Relaxed structures: ThOPo

In ThOPo, one Po atom in 8 was replaced by As, I or Bi. All runs used one cell of 24 atoms, in which the atoms and the lattice relaxed.

ThOPo (P4/nmm), relaxed in PBEsol:
{"group": "P4/nmm", "origin": 2, "cell": {"a": 4.051, "c": 8.737}, "sites": [["O", "2a", 0.25, 0.75, 0], ["Po", "2c", 0.25, 0.25, 0.6572], ["Th", "2c", 0.25, 0.25, 0.1461]]}

As substituting for Po in ThOPo (P4/nmm), 1 in 8, relaxed in PBEsol:
{"group": "I4mm", "cell": {"a": 8.198, "c": 15.73}, "sites": [["As", "2a", 0, 0, 0.3429], ["O", "8d", 0, 0.2525, 0.9968], ["O", "8d", 0, 0.254, 0.5033], ["Po", "2a", 0, 0, 0.8139], ["Po", "4b", 0, 0.5, 0.3144], ["Po", "8c", 0.2437, 0.2437, 0.1852], ["Th", "2a", 0, 0, 0.0691], ["Th", "2a", 0, 0, 0.5786], ["Th", "4b", 0, 0.5, 0.0789], ["Th", "8c", 0.2427, 0.2427, 0.4169]]}

I substituting for Po in ThOPo (P4/nmm), 1 in 8, relaxed in PBEsol:
{"group": "I4mm", "cell": {"a": 8.074, "c": 17.522}, "sites": [["I", "2a", 0, 0, 0.3315], ["O", "8d", 0, 0.2477, 0.4987], ["O", "8d", 0, 0.2491, 0.9998], ["Po", "2a", 0, 0, 0.8277], ["Po", "4b", 0, 0.5, 0.3276], ["Po", "8c", 0.2499, 0.2499, 0.6715], ["Th", "2a", 0, 0, 0.0749], ["Th", "2a", 0, 0, 0.575], ["Th", "4b", 0, 0.5, 0.0735], ["Th", "8c", 0.2477, 0.2477, 0.9272]]}

Bi substituting for Po in ThOPo (P4/nmm), 1 in 8, relaxed in PBEsol:
{"group": "I4mm", "cell": {"a": 8.252, "c": 15.699}, "sites": [["Bi", "2a", 0, 0, 0.3105], ["O", "8d", 0, 0.2502, 0.5001], ["O", "8d", 0, 0.251, 0.0006], ["Po", "2a", 0, 0, 0.8186], ["Po", "4b", 0, 0.5, 0.317], ["Po", "8c", 0.2499, 0.2499, 0.184], ["Th", "2a", 0, 0, 0.0807], ["Th", "2a", 0, 0, 0.5775], ["Th", "4b", 0, 0.5, 0.079], ["Th", "8c", 0.2494, 0.2494, 0.4204]]}
